Relaxed surfaces of ScNTa (P63mc)

Miller indices refer to the conventional cell with roughly a = 3.1 Å, c = 9.9 Å. A slab's termination, or an adsorbate's site, needn't be the most stable one. Unless it was free, the lattice is the bulk crystal's, which may come from another functional.

A (0001) slab (2 N, 2 Sc and 2 Ta atoms, net moment 0.4 μB), relaxed in RPBE with the first 3 atoms held:
6
Lattice="3.1345 0 0 -1.5672 2.7145 0 0 0 22.5867" pbc="T T F"
Sc 0 0 6.243
N 0 1.81 7.483
Ta 1.567 0.905 8.731
Sc 0 0 11.365
N 1.567 0.905 12.649
Ta 0 1.81 13.866

A (0001) slab with O added as an adsorbate (8 N, 1 O, 8 Sc and 8 Ta atoms, net moment 0.3 μB), relaxed in RPBE with the first 12 atoms held:
25
Lattice="6.2689 0 0 -3.1345 5.429 0 0 0 22.5867" pbc="T T F"
Ta 0 1.81 6.228
Ta 3.134 1.81 6.228
Ta -1.567 4.524 6.228
Ta 1.567 4.524 6.228
N 1.567 0.905 7.444
N 4.702 0.905 7.444
N 0 3.619 7.444
N 3.134 3.619 7.444
Sc 0 0 8.731
Sc 3.134 0 8.731
Sc -1.567 2.715 8.731
Sc 1.567 2.715 8.731
Ta 3.134 3.619 11.346
Ta 1.559 0.909 11.371
Ta 4.71 0.909 11.371
Ta 0 3.61 11.371
N 0 1.81 12.613
N 3.134 1.821 12.612
N -1.578 4.518 12.612
N 1.577 4.518 12.612
Sc 3.134 0 13.794
Sc 1.625 2.748 13.945
Sc 4.643 2.748 13.946
Sc 3.134 5.361 13.946
O 3.134 3.619 14.996
